Relaxed structures: amorphous SiO2/HfO2 with an oxide layer of 50% Ca and 50% Li

Each slab has the added oxide between SiO2 below and HfO2 above. Learned potentials melted, quenched and relaxed it. DFT then relaxed only its middle, for up to 12 steps.

A slab (Ca4Hf24Li4O102Si24), relaxed in r2SCAN:
158
Lattice="10.5 0 0 0 10.5 0 0 0 29" pbc="T T F"
O 7.376 3.233 5.468
O 6.539 0.26 5.876
Si 7.037 1.801 6.253
O 9.09 5.178 6.368
O 6.461 5.6 6.422
Si 7.638 4.477 6.509
O 8.537 1.467 6.781
O 10.352 9.984 6.838
O 4.227 7.091 6.882
O 6.605 8.215 6.941
O 5.668 2.308 6.993
O 0.634 2.072 7.061
O 10.481 7.232 7.096
Si 6.073 9.755 7.093
O 4.453 9.65 7.23
Si 5.798 6.813 7.251
Si 9.944 0.983 7.368
O 2.06 8.692 7.363
O 3.15 3.108 7.458
O 0.946 4.693 7.47
Si 10.15 5.696 7.494
Si 0.469 8.68 7.614
Si 3.575 8.362 7.7
Si 1.544 3.213 7.799
O 7.687 3.846 8.007
Si 4.573 2.698 8.119
O 6.627 10.364 8.508
O 5.784 6.479 8.858
O 9.738 0.863 8.968
O 5.279 3.87 9.034
O 9.519 5.755 8.987
O 4.537 1.378 9.075
O 0.088 8.867 9.195
O 3.736 7.984 9.289
O 1.504 2.949 9.387
Si 6.876 3.673 9.392
Si 5.978 0.838 9.64
O 6.983 2.109 9.785
Li 7.714 6.921 9.888
Si 10.306 10.283 10.035
O 3.376 4.815 10.111
Si 5.048 7.429 10.133
Si 10.009 5.163 10.447
O 9.883 3.572 10.562
O 6.832 4.706 10.582
O 0.914 0.752 10.742
Si 4.908 4.566 10.694
O 1.003 5.694 10.664
O 6.36 8.252 10.652
O 5.753 0.182 11.041
Si 0.658 2.518 11.039
O 9.184 9.692 11.074
O 5.017 6.149 11.168
Si 2.295 4.955 11.294
O 9.083 5.948 11.546
O 4.327 8.387 11.604
O 1.926 3.434 11.801
O 4.881 3.455 11.806
Si 5.783 9.287 11.963
O 10.491 2.145 12.49
O 2.841 5.967 12.463
Ca 3.648 1.786 12.56
Si 8.854 9.203 12.583
Ca 6.612 6.274 12.728
Si 3.587 7.406 12.836
O 7.232 8.952 12.774
O 9.557 7.85 13.134
Si 9.509 6.192 13.189
O 5.105 10.188 13.257
O 2.362 8.293 13.386
O 9.39 10.383 13.541
Si 0.083 1.046 13.692
O 0.272 5.453 13.82
O 4.876 7.193 13.784
O 1.516 0.363 13.918
O 8.254 5.567 14.015
O 4.356 1.868 14.667
Li 1.601 6.511 14.666
Si 5.073 0.42 14.753
O 10.057 1.727 15.077
Ca 9.499 3.943 15.111
Hf 2 9.205 15.148
Li 8.429 0.082 15.195
Li 4.731 8.205 15.324
O 6.583 0.585 15.382
O 3.928 9.971 15.533
O 3.023 7.473 15.703
O 0.521 7.984 15.803
Ca 3.198 1.637 16.711
O 1.416 0.065 16.898
O 1.303 2.983 16.891
O 8.655 2.811 16.959
O 8.659 5.509 17.048
O 8.705 0.212 17.11
O 5.298 8.066 17.139
O 5.196 5.507 17.202
O 1.615 5.769 17.219
O 8.5 8.017 17.169
Hf 7.002 1.377 17.34
Hf 10.363 1.626 17.314
Hf 10.277 6.891 17.309
Hf 3.529 6.744 17.409
O 5.158 0.686 17.528
Hf 6.894 6.891 17.657
O 3.431 3.174 18.395
O 6.676 3.075 18.455
Hf 1.579 4.194 18.555
Hf 8.64 4.179 18.606
O 3.207 8.359 18.552
O 0.051 8.317 18.687
Hf 8.667 9.407 18.692
Hf 5.043 9.562 18.652
Hf 1.645 9.673 18.736
Hf 5.037 4.213 18.755
O 10.324 3.014 18.886
O 6.859 8.326 19.049
O 7.065 0.326 19.108
O 10.394 0.362 19.108
O 10.304 5.552 19.082
O 3.294 0.285 19.201
O 3.375 5.589 19.186
O 6.957 5.554 19.174
O 1.631 4.409 20.808
O 5.125 4.41 20.806
O 8.628 4.415 20.802
O 1.625 9.661 20.805
O 5.134 9.662 20.803
O 8.624 9.662 20.805
O 1.627 1.685 21.005
O 5.13 1.685 20.998
O 8.628 1.69 20.989
O 1.63 6.935 21
O 5.128 6.937 20.996
O 8.627 6.938 20.997
Hf 3.377 0.573 21.288
Hf 6.88 0.57 21.287
Hf 10.375 0.573 21.288
Hf 3.378 5.82 21.292
Hf 6.877 5.822 21.287
Hf 10.377 5.824 21.288
Hf 1.627 3.158 22.392
Hf 5.13 3.155 22.389
Hf 8.627 3.157 22.384
Hf 1.628 8.407 22.388
Hf 5.129 8.406 22.387
Hf 8.627 8.407 22.389
O 3.379 2.007 22.815
O 6.882 2.006 22.812
O 10.373 2.009 22.815
O 3.377 4.448 22.766
O 6.876 4.447 22.758
O 10.376 4.45 22.759
O 3.379 7.259 22.815
O 6.876 7.256 22.814
O 10.377 7.258 22.814
O 3.378 9.7 22.756
O 6.877 9.699 22.763
O 10.373 9.7 22.76

A slab (Ca4Hf24Li4O102Si24), relaxed in r2SCAN:
158
Lattice="10.5 0 0 0 10.5 0 0 0 28" pbc="T T F"
O 6.931 1.698 5.126
O 6.355 4.455 5.356
O 7.755 9.486 5.35
O 8.863 3.273 5.475
O 6.727 7.056 5.625
O 9.401 7.14 5.713
Si 7.271 3.165 5.77
Si 6.895 0.259 5.928
O 5.298 10.439 5.93
O 0.881 2.665 5.963
O 4.234 6.1 6.04
Si 8.002 7.991 6.012
Si 5.842 5.8 6.171
O 1.516 6.285 6.179
O 3.029 1.208 6.548
Si 10.006 3.238 6.612
O 3.01 3.944 6.57
Si 10.464 6.344 6.719
Si 2.876 5.554 6.764
Si 2.219 2.569 6.882
Si 4.367 0.51 7.133
O 10.113 4.796 7.058
O 7.133 3.147 7.383
O 7.339 0.576 7.486
O 8.03 8.326 7.596
O 6.109 5.636 7.758
O 9.803 2.257 7.931
O 5.075 1.674 8.036
O 10.271 7.116 8.143
O 4.183 9.731 8.095
Si 6.678 1.872 8.253
O 2.779 5.827 8.364
O 1.797 2.549 8.462
Si 8.895 7.682 8.801
Si 0.431 1.879 9.049
Si 6.351 6.314 9.23
O 0.547 0.27 9.337
O 5.742 7.847 9.362
O 7.966 6.515 9.469
Si 4.586 9.016 9.498
O 6.967 1.763 9.831
Si 2.59 6.553 9.788
O 3.317 8.036 9.902
O 9.312 8.798 9.892
O 5.782 5.215 10.276
O 0.07 2.633 10.415
O 1.088 6.728 10.408
O 5.022 10.361 10.43
Si 10.366 9.855 10.544
O 3.128 5.386 10.785
Si 5.911 1.202 10.979
O 5.211 2.693 11.407
Li 8.611 3.782 11.352
O 9.649 0.429 11.504
O 0.952 9.04 11.454
Si 5.739 4.33 11.681
Si 10.419 1.856 11.886
Si 0.979 7.458 11.871
O 6.712 0.633 12.23
O 7.177 4.479 12.336
Li 3.068 2.143 12.422
Si 3.092 5.522 12.39
O 1.328 1.556 12.555
O 9.413 2.815 12.626
O 4.612 5.012 12.712
O 2.474 7.055 12.662
O 10.38 7.047 12.931
O 7.502 8.61 13.082
O 2.048 4.551 13.178
Si 7.167 10.102 13.425
Ca 8.178 6.543 13.52
O 3.808 1.472 13.973
O 8.07 0.469 14.47
O 5.798 10.1 14.463
Ca 8.573 2.913 14.565
Si 4.335 0.244 14.814
Ca 1.428 1.028 14.753
Si 1.698 4.374 14.78
Ca 1.371 7.87 14.861
O 0.545 3.261 15.094
O 3.226 9.623 15.172
Li 4.759 2.905 15.298
O 0.255 9.714 15.286
O 7.851 5.046 15.351
O 3.195 4.164 15.45
O 1.062 5.623 15.633
O 6.759 2.449 15.91
Hf 6.928 0.559 16.207
O 4.694 0.823 16.342
O 9.019 8.214 17.006
O 8.786 0.477 17.072
O 8.965 3.071 17.071
Hf 7.325 4.43 17.082
O 1.817 8.373 17.123
O 1.722 0.466 17.152
Hf 0.108 4.286 17.197
Hf 10.391 9.7 17.18
O 1.793 3.065 17.318
O 5.197 3.828 17.343
Hf 3.408 9.815 17.348
O 5.297 8.952 17.38
Hf 3.268 4.486 17.49
O 9.132 5.449 17.941
O 6.752 6.206 18.022
O 3.77 6.346 18.014
O 6.728 0.915 18.344
O 1.445 5.412 18.296
Hf 8.629 7.26 18.604
Hf 5.346 7.432 18.639
Hf 8.825 1.802 18.683
Hf 5.282 2.286 18.712
O 3.727 0.815 18.772
Hf 1.712 1.722 18.769
Hf 1.876 7.259 18.751
O 10.476 0.601 18.944
Li 5.908 9.989 19.001
O 0.003 3.154 19.149
O 0.04 8.193 19.144
O 7.111 3.277 19.17
O 3.501 3.356 19.233
O 3.483 8.578 19.217
O 7.059 8.507 19.284
O 5.301 7.294 20.85
O 1.8 2.043 20.855
O 5.303 2.043 20.854
O 8.799 2.037 20.852
O 1.795 7.291 20.853
O 8.804 7.287 20.85
O 1.801 4.568 21.043
O 5.3 4.569 21.041
O 8.8 4.563 21.047
O 1.801 9.818 21.044
O 5.3 9.82 21.042
O 8.802 9.814 21.043
Hf 0.051 3.449 21.335
Hf 7.049 3.45 21.337
Hf 3.55 3.452 21.336
Hf 0.05 8.698 21.337
Hf 3.549 8.703 21.333
Hf 7.049 8.701 21.331
Hf 1.801 0.785 22.436
Hf 5.301 0.786 22.435
Hf 8.8 0.783 22.435
Hf 1.8 6.035 22.434
Hf 5.301 6.037 22.432
Hf 8.801 6.035 22.435
O 0.048 2.075 22.807
O 3.551 2.077 22.806
O 7.051 2.077 22.811
O 0.048 7.325 22.811
O 3.549 7.327 22.803
O 7.05 7.328 22.803
O 0.052 4.884 22.861
O 3.551 4.886 22.861
O 7.047 4.887 22.861
O 0.051 10.134 22.863
O 3.552 10.135 22.863
O 7.049 10.135 22.858

A slab (Ca4Hf24Li4O102Si24), relaxed in r2SCAN:
158
Lattice="10.5 0 0 0 10.5 0 0 0 28" pbc="T T F"
O 0.493 5.216 5.217
O 2.573 7.153 5.405
O 10.473 7.84 5.66
O 10.097 2.412 5.82
Si 1.056 6.641 5.842
O 5.292 7.533 5.924
O 3.752 9.564 5.957
O 7.954 8.522 6.07
Si 0.107 3.94 6.209
O 7.368 5.939 6.284
Si 3.743 7.962 6.257
O 5.491 1.182 6.423
Si 6.806 7.455 6.54
O 10.063 10.273 6.547
Si 9.496 8.738 6.612
O 2.925 1.389 6.696
Si 4.159 0.345 6.849
Si 9.605 1.288 6.929
O 1.523 3.655 6.913
O 8.011 1.134 6.957
O 6.892 3.44 7.077
O 9.396 4.462 7.146
Si 7.82 4.749 7.31
Si 6.64 1.864 7.354
O 1.114 6.364 7.434
Si 2.595 2.684 7.586
O 3.295 7.754 7.821
O 3.906 3.559 7.905
O 6.683 7.696 8.152
O 9.544 8.254 8.173
O 10.08 1.79 8.423
O 5.128 5.672 8.373
O 4.412 10.347 8.385
Si 2.109 6.927 8.566
O 7.615 5.301 8.828
O 6.284 1.548 8.92
O 2.072 2.208 9.023
Si 4.027 4.717 9.026
Si 6.416 6.373 9.036
O 2.7 5.594 9.296
Si 5.323 0.413 9.579
Si 0.55 2.353 9.609
O 1.252 7.855 9.586
Si 10.117 7.881 9.661
O 0.066 3.865 9.915
O 9.669 6.393 10.119
O 6.104 9.65 10.252
O 4.515 3.978 10.365
O 6.273 6.955 10.545
O 3.822 8.148 10.548
O 4.467 1.212 10.679
O 9.65 8.944 10.803
Si 10.027 5.03 10.942
Si 5.311 8.303 10.901
O 0.478 1.541 11.047
Si 4.181 2.682 11.282
Li 7.637 9.011 11.509
O 2.635 2.755 11.683
Li 2.389 8.188 11.693
O 8.795 4.505 11.832
O 0.79 5.443 11.924
Si 1.416 1.958 12.377
O 5.833 8.541 12.442
O 5.13 2.938 12.523
Si 9.818 9.091 12.523
Ca 8.789 2.264 12.621
O 9.297 0.085 12.896
O 8.589 8.151 13.02
O 0.804 8.627 12.953
O 0.502 3.139 13.095
Ca 7.748 6.093 13.181
Si 1.114 4.684 13.327
Li 4.544 4.989 13.408
O 3.464 8.025 13.366
O 1.87 0.934 13.496
O 2.67 4.669 13.768
Si 5.015 8.037 13.799
O 6.999 1.674 13.865
Si 5.702 2.609 14.025
O 5.559 6.532 14.113
O 6.093 4.126 14.433
O 0.376 5.376 14.585
Ca 7.578 10.121 14.636
Hf 1.952 8.327 14.725
O 4.456 2.031 14.912
O 5.504 9.039 14.958
O 8.126 5.934 15.405
Hf 2.622 1.214 15.458
O 2.98 9.732 15.59
O 2.759 6.863 15.719
O 1.565 2.92 15.849
Hf 2.542 4.931 15.883
O 0.266 8.034 15.886
Hf 6.166 5.536 16.001
Hf 9.907 6.03 16.32
O 4.341 4.696 16.57
O 8.67 10.335 16.566
O 6.119 0.417 16.902
O 0.918 0.528 16.952
O 6.846 3.982 17.017
Hf 5.014 9.271 17.025
O 6.086 7.417 17.063
Ca 5.13 2.582 17.238
O 3.408 1.3 17.322
O 1.156 5.028 17.304
Hf 10.1 9.249 17.418
Hf 0.297 2.916 17.475
O 9.37 4.44 17.497
O 9.159 7.309 17.661
O 8.997 2.063 18.159
Hf 7.617 0.493 18.292
O 3.486 9.26 18.275
Hf 2.213 0.336 18.582
Hf 7.45 7.623 18.638
Hf 7.842 3.821 18.676
O 6.16 9.249 18.887
O 8.645 9.366 18.904
O 1.266 2.237 19.007
O 6.531 2.225 19.008
O 0.921 9.296 18.974
O 6.993 5.709 19.063
Li 3.195 7.763 19.284
O 4.614 0.49 20.618
O 9.865 0.487 20.614
O 4.614 3.994 20.621
O 9.866 3.988 20.61
O 4.614 7.49 20.621
O 9.863 7.487 20.611
O 1.894 0.486 20.818
O 7.144 0.486 20.805
O 1.896 3.985 20.815
O 7.145 3.986 20.806
O 1.895 7.488 20.816
O 7.141 7.484 20.812
Hf 0.782 2.236 21.1
Hf 6.029 2.236 21.096
Hf 0.782 5.736 21.096
Hf 6.027 5.734 21.104
Hf 0.781 9.236 21.099
Hf 6.029 9.236 21.098
Hf 3.369 0.486 22.206
Hf 8.615 0.484 22.196
Hf 3.367 3.986 22.207
Hf 8.617 3.984 22.195
Hf 3.367 7.486 22.208
Hf 8.618 7.483 22.197
O 2.222 2.237 22.632
O 4.665 2.24 22.573
O 7.471 2.234 22.619
O 9.913 2.239 22.57
O 2.221 5.737 22.627
O 4.664 5.737 22.582
O 7.472 5.732 22.625
O 9.913 5.734 22.567
O 2.223 9.237 22.631
O 4.666 9.239 22.577
O 7.473 9.237 22.62
O 9.914 9.233 22.571

A slab (Ca4Hf24Li4O102Si24), relaxed in r2SCAN:
158
Lattice="10.5 0 0 0 10.5 0 0 0 28" pbc="T T F"
O 1.396 0.926 5.234
O 4.021 1.155 5.276
O 2.792 8.955 5.281
O 6.609 2.054 5.429
O 0.823 3.657 5.539
Si 2.76 0.124 5.694
O 9.337 1.757 5.681
O 4.261 6.503 5.731
O 4.731 3.863 5.804
Si 0.438 2.083 5.924
Si 5.057 2.26 5.962
O 1.676 6.366 6.128
Si 2.963 7.455 6.112
O 9.622 5.495 6.341
Si 7.914 2.068 6.434
Si 0.707 5.04 6.478
Si 5.08 5.308 6.529
O 6.716 5.609 6.542
O 8.079 3.522 7.139
Si 8.201 5.135 7.111
O 2.84 0.066 7.313
O 0.707 1.94 7.506
O 7.493 1.018 7.625
O 5.08 1.998 7.575
O 3.342 8.028 7.589
O 5.368 9.921 7.888
O 1.086 4.467 7.99
O 4.499 5.243 8.058
Si 3.788 9.513 8.082
Si 6.01 0.874 8.304
O 8.447 5.785 8.568
Si 0.792 3.009 8.709
Li 3.687 6.564 8.837
O 0.156 10.159 9.327
Li 8.98 0.696 9.36
O 2.045 2.625 9.624
O 3.349 9.549 9.649
O 9.977 3.051 9.703
O 6.267 1.287 9.808
Ca 4.157 3.511 9.893
Si 8.562 6.351 10.088
O 9.652 7.547 10.064
O 4.648 7.342 10.207
Si 9.892 9.202 10.332
O 8.444 9.809 10.632
O 7.185 6.939 10.784
Si 4.183 8.765 10.817
Ca 1.891 0.692 10.907
O 5.374 4.921 11.047
O 8.9 5.053 11.019
O 5.478 9.668 11.116
Si 5.583 0.817 11.235
O 4.168 1.511 11.229
Si 9.872 3.777 11.188
Si 5.67 6.429 11.222
O 0.412 9.267 11.646
O 0.773 4.35 11.733
O 3.246 8.594 12.103
O 9.466 2.613 12.246
O 6.784 0.913 12.307
O 0.965 6.878 12.402
Ca 7.447 8.933 12.426
O 5.403 7.326 12.628
Si 1.427 5.388 12.796
O 2.975 5.01 12.854
Si 0.268 8.252 12.931
O 2.218 0.948 13.317
Si 4.087 8.053 13.431
O 9.273 8.173 13.462
Si 9.493 2.099 13.808
O 10.155 0.612 13.972
Si 6.756 1.066 13.955
O 1.231 9.002 14.037
O 5.342 1.744 14.178
O 4.58 9.362 14.217
Si 1.194 0.12 14.296
O 7.976 2.066 14.316
O 5.461 5.148 14.311
O 0.987 5.256 14.379
O 3.339 7.146 14.501
O 7.044 10.113 14.6
O 10.369 3.018 14.782
Hf 3.636 5.14 14.788
O 8.793 5.123 14.803
Hf 3.581 1.387 14.931
Si 10.253 4.587 15.225
Li 9.043 9.261 15.187
O 3.45 3.232 15.605
Hf 6.963 5.396 15.559
O 1.933 0.347 15.716
O 6.48 7.343 16.026
Li 1.934 8.658 15.969
Hf 5.488 9.149 16.063
O 4.585 0.502 16.48
O 6.252 3.794 16.55
O 10.453 9.145 16.49
O 0.132 4.751 16.759
O 3.831 5.495 16.922
O 3.856 8.585 17.222
O 7.144 9.438 17.276
O 7.644 5.632 17.478
Hf 4.405 3.469 17.629
O 8.485 2.135 18.035
O 3.003 2.115 18.129
Hf 7.328 7.487 18.128
O 1.603 7.343 18.272
Hf 0.16 8.97 18.332
Hf 3.68 0.273 18.388
O 5.88 2.155 18.393
Hf 7.321 3.78 18.376
Hf 3.689 6.828 18.413
Hf 7.27 0.592 18.525
Hf 0.259 5.776 18.491
O 9.374 7.375 18.561
Ca 0.313 2.471 18.693
O 5.544 7.346 18.823
O 1.901 10.016 18.944
O 5.412 4.586 18.997
O 1.865 4.684 19.006
O 9.034 10.062 19.031
O 9.214 4.449 19.069
O 5.46 10.149 19.07
O 0.246 0.819 20.626
O 3.755 0.819 20.628
O 7.245 0.82 20.628
O 0.25 6.07 20.625
O 3.754 6.068 20.627
O 7.248 6.07 20.627
O 0.25 3.539 20.815
O 3.752 3.538 20.817
O 7.254 3.54 20.819
O 0.246 8.79 20.829
O 3.749 8.79 20.826
O 7.244 8.789 20.827
Hf 2.002 4.653 21.103
Hf 5.502 4.656 21.103
Hf 9.001 4.654 21.105
Hf 1.997 9.901 21.11
Hf 5.497 9.906 21.115
Hf 8.994 9.902 21.112
Hf 0.248 2.067 22.209
Hf 3.75 2.067 22.21
Hf 7.25 2.068 22.212
Hf 0.246 7.313 22.215
Hf 3.748 7.314 22.215
Hf 7.244 7.314 22.216
O 1.998 0.767 22.582
O 5.498 0.771 22.591
O 8.995 0.768 22.585
O 1.999 3.209 22.628
O 5.5 3.214 22.63
O 9.002 3.212 22.634
O 1.997 6.014 22.581
O 5.499 6.016 22.585
O 8.998 6.016 22.583
O 1.998 8.457 22.638
O 5.495 8.461 22.644
O 8.994 8.458 22.639

A slab (Ca4Hf24Li4O102Si24), relaxed in r2SCAN:
158
Lattice="10.5 0 0 0 10.5 0 0 0 28" pbc="T T F"
O 1.267 0.123 5.268
O 2.345 2.781 5.44
O 0.49 7.967 5.373
O 6.557 0.323 5.463
O 9.202 10.196 5.509
O 3.813 0.568 5.58
O 9.549 5.747 5.761
Si 0.176 9.542 5.84
Si 2.338 1.19 5.898
O 1.743 5.409 5.926
O 5.148 8.707 5.869
O 7.135 4.186 6.086
Si 5.132 10.328 6.126
O 4.388 4.452 6.153
Si 0.481 6.482 6.159
O 7.004 6.656 6.182
Si 2.765 4.144 6.295
Si 7.849 10.387 6.394
Si 8.097 5.47 6.462
Si 6.256 7.944 6.801
Si 5.749 4.013 6.977
O 7.51 8.94 7.064
O 1.971 1.234 7.481
O 5.652 2.505 7.531
O 0.181 9.492 7.455
O 7.8 0.941 7.655
O 0.517 6.892 7.733
O 5.297 0.058 7.751
O 2.685 3.723 7.866
O 8.501 5.274 8.037
O 5.387 7.601 8.131
Si 6.307 1.23 8.303
O 5.978 4.854 8.367
Si 0.326 8.301 8.523
Si 2.272 2.344 8.611
O 0.735 2.782 9.196
Si 7.454 4.925 9.186
O 9.48 8.355 9.486
O 3.278 1.768 9.728
Si 5.69 7.12 9.704
O 8.306 3.658 9.811
O 1.272 8.81 9.783
O 6.294 1.229 9.878
Li 1.74 5.227 9.858
Si 10.021 3.552 10.084
O 7.053 6.231 10.06
O 4.41 6.286 10.198
O 10.498 5.037 10.346
O 3.289 4.054 10.744
O 5.811 8.38 10.714
Si 10.313 9.047 10.744
O 9.848 0.071 11.043
Si 3.469 2.498 11.181
O 10.004 2.678 11.448
Si 3.708 5.5 11.437
Si 6.25 1.209 11.485
O 2.303 6.226 11.624
Li 2.162 8.089 11.56
O 5.038 2.339 11.8
Si 9.39 1.295 12.025
O 7.765 1.393 11.968
O 0.073 8.229 12.048
O 5.655 10.411 12.205
O 2.404 2.054 12.259
Ca 0.148 6.063 12.328
Si 5.559 8.79 12.269
O 4.651 5.134 12.692
O 3.968 8.431 12.658
O 6.481 8.167 13.408
O 10.056 1.331 13.495
Hf 1.229 2.763 13.833
O 0.686 4.562 13.805
Hf 4.93 3.54 13.938
O 6.914 2.9 14.044
O 1.827 7.891 14.09
Si 3.391 8.412 14.2
O 3.031 3.325 14.602
Li 7.388 9.204 14.669
Li 2.18 5.227 14.838
O 7.847 0.431 14.858
O 3.544 9.859 14.871
O 0.201 9.801 14.971
Ca 6.189 6.591 15.086
Si 6.962 1.754 15.165
O 4.05 7.3 15.177
Si 0.739 8.332 15.241
O 5.344 1.54 15.399
O 5.27 4.652 15.387
O 9.981 7.338 15.385
O 0.288 2.461 15.632
Hf 9.756 0.81 15.688
Hf 4.13 0.298 16.544
O 7.854 2.182 16.536
O 7.228 8.537 16.543
O 1.686 8.428 16.612
Ca 9.301 4.033 16.669
O 7.614 5.623 16.685
O 2.298 5.506 16.77
O 2.873 1.718 16.928
Ca 3.854 3.802 16.926
Hf 8.841 7.283 17.133
Hf 3.456 7.19 17.174
O 0.218 0.481 17.543
O 4.514 8.918 17.553
O 5.656 0.554 17.818
O 10.063 5.883 17.807
O 4.916 6.107 17.821
O 0.233 3.435 18.216
O 5.608 3.447 18.191
O 9.745 8.644 18.186
Hf 6.482 9.142 18.327
Hf 1.478 1.898 18.372
Hf 6.599 5.237 18.409
Hf 6.939 2.002 18.463
Hf 1.24 5.178 18.483
Hf 1.063 9.126 18.465
O 2.63 3.65 18.944
O 7.996 3.72 18.927
O 2.244 7.246 18.876
O 7.491 7.214 18.87
O 2.418 0.096 18.967
O 7.776 0.118 18.953
O 1.311 1.917 20.566
O 6.557 1.923 20.572
O 1.302 5.421 20.57
O 6.554 5.417 20.557
O 1.304 8.912 20.572
O 6.557 8.913 20.565
O 3.835 1.915 20.765
O 9.083 1.919 20.76
O 3.828 5.417 20.759
O 9.081 5.42 20.769
O 3.832 8.915 20.76
O 9.082 8.92 20.773
Hf 2.718 3.666 21.049
Hf 2.719 0.166 21.051
Hf 7.97 0.17 21.056
Hf 7.967 3.67 21.05
Hf 2.714 7.167 21.054
Hf 7.969 7.168 21.05
Hf 0.054 1.919 22.149
Hf 5.305 5.416 22.142
Hf 5.303 8.914 22.147
Hf 5.303 1.917 22.154
Hf 0.052 5.418 22.157
Hf 0.055 8.918 22.159
O 1.348 0.168 22.522
O 6.596 0.166 22.523
O 1.347 3.67 22.522
O 6.597 3.673 22.522
O 1.346 7.169 22.532
O 6.596 7.163 22.518
O 4.157 0.164 22.578
O 9.408 0.175 22.584
O 4.156 3.668 22.576
O 9.405 3.667 22.579
O 4.156 7.166 22.574
O 9.405 7.169 22.584

A slab (Ca4Hf24Li4O102Si24), relaxed in r2SCAN:
158
Lattice="10.5 0 0 0 10.5 0 0 0 28" pbc="T T F"
O 7.506 3.908 5.12
O 5.923 6.235 5.31
O 10.264 2.8 5.398
Si 8.931 3.667 5.907
Si 6.281 4.722 5.882
O 3.517 6.931 5.939
O 1.143 0.468 6.028
O 2.437 2.69 6.034
O 4.933 3.802 5.954
O 5.306 8.948 5.952
O 4.754 1.205 6.246
O 9.44 5.187 6.216
Si 5.055 7.336 6.176
Si 0.943 2.064 6.313
O 1.452 8.335 6.434
Si 3.985 2.627 6.583
O 1.377 5.684 6.759
Si 2.263 7.018 6.942
Si 4.836 10.209 6.911
Si 1.723 9.815 7.013
O 8.547 2.899 7.289
O 3.308 9.922 7.338
O 6.855 5.044 7.371
Si 10.419 5.594 7.438
O 5.298 7.05 7.763
O 0.447 2.175 7.883
O 3.798 2.827 8.187
O 10.167 6.987 8.214
O 5.816 10.239 8.216
Si 6.586 6.3 8.355
O 7.691 7.498 8.42
O 1.031 9.946 8.435
Si 9.658 3 8.468
O 2.628 7.058 8.523
O 10.247 4.505 8.62
Si 9.042 7.478 9.297
O 9.379 9.034 9.622
Si 3.88 2.348 9.717
Si 5.981 0.28 9.798
O 6.175 5.631 9.75
Si 0.42 9.415 9.812
O 5.37 1.767 9.865
O 9.277 2.625 9.984
O 2.787 1.229 10.146
Si 2.461 7.192 10.078
O 1.123 8.046 10.408
O 9.012 6.527 10.544
O 7.4 0.457 10.616
O 3.686 3.572 10.722
O 2.203 5.729 10.745
O 3.697 7.907 10.724
Li 8.383 4.815 10.757
O 5.179 9.877 10.848
O 0.605 0.001 10.959
Si 1.786 1.01 11.422
Si 6.063 5.919 11.356
Si 9.872 2.768 11.541
O 6.219 7.544 11.518
O 0.954 2.409 11.649
Si 4.901 8.499 11.609
Si 3.222 4.78 11.655
O 4.538 5.694 11.94
O 7.047 4.904 12.013
Ca 0.235 6.241 11.957
O 9.69 4.247 12.079
Si 7.862 0.553 12.181
O 8.962 1.716 12.375
O 8.534 9.634 12.584
O 2.466 0.591 12.794
O 2.587 4.503 13.07
O 4.487 8.674 13.149
O 6.77 0.813 13.422
O 1.674 7.211 13.54
Li 2.656 9.25 13.505
O 9.377 7.271 13.579
Ca 8.264 5.165 13.755
Si 8.87 8.763 13.892
Li 5.907 9.614 13.899
Ca 2.436 2.5 14.085
Ca 3.813 6.503 14.124
O 6.193 6.342 14.371
O 7.448 8.688 14.77
O 10.107 9.302 14.799
O 7.39 3.497 15.072
Hf 0.596 7.441 15.073
O 0.474 2.625 15.234
Li 10.409 0.708 15.306
Hf 6.822 1.615 15.313
O 10.233 5.586 15.316
Si 6.721 7.363 15.445
O 2.62 8.405 15.425
O 4.071 3.208 15.471
O 8.457 0.951 16.156
O 5.338 0.369 16.299
Hf 0.283 4.076 16.443
O 7.847 6.497 16.353
O 5.491 7.974 16.359
O 2.343 0.443 16.487
O 2.137 5.586 16.503
Hf 3.696 9.445 16.665
Hf 7.223 4.409 16.866
O 5.393 5.278 16.977
Hf 3.62 4.116 17.079
O 6.608 2.565 17.363
O 9.096 3.443 17.449
O 0.195 7.724 17.37
O 1.726 3.265 17.624
Hf 8.831 1.498 18.069
O 3.551 7.983 18.088
Hf 5.426 1.188 18.234
Hf 2.097 1.417 18.177
Hf 1.807 6.699 18.175
Hf 5.376 6.92 18.228
Hf 8.82 6.966 18.24
O 3.973 2.563 18.319
O 0.138 0.73 18.495
O 7.175 7.955 18.503
O 3.737 0.039 18.656
O 7.259 0.401 18.741
O 7.414 5.386 18.686
O 0.163 5.545 18.682
O 3.641 5.541 18.752
O 1.957 1.434 20.345
O 5.458 1.438 20.345
O 8.958 1.433 20.347
O 1.956 6.682 20.329
O 5.454 6.686 20.329
O 8.96 6.682 20.333
O 1.957 4.152 20.53
O 5.459 4.157 20.532
O 8.961 4.152 20.528
O 1.956 9.407 20.537
O 5.459 9.411 20.54
O 8.957 9.407 20.536
Hf 0.207 0.021 20.828
Hf 3.707 0.021 20.828
Hf 7.209 0.022 20.83
Hf 0.209 5.269 20.811
Hf 3.707 5.268 20.811
Hf 7.211 5.269 20.809
Hf 1.958 2.684 21.928
Hf 5.459 2.686 21.927
Hf 8.96 2.686 21.927
Hf 1.956 7.928 21.919
Hf 5.457 7.929 21.919
Hf 8.957 7.93 21.92
O 0.211 1.387 22.304
O 3.709 1.387 22.303
O 7.209 1.389 22.304
O 0.208 3.831 22.346
O 3.707 3.83 22.344
O 7.211 3.831 22.342
O 0.211 6.633 22.288
O 3.706 6.631 22.286
O 7.206 6.634 22.282
O 0.205 9.074 22.35
O 3.706 9.073 22.348
O 7.208 9.075 22.352
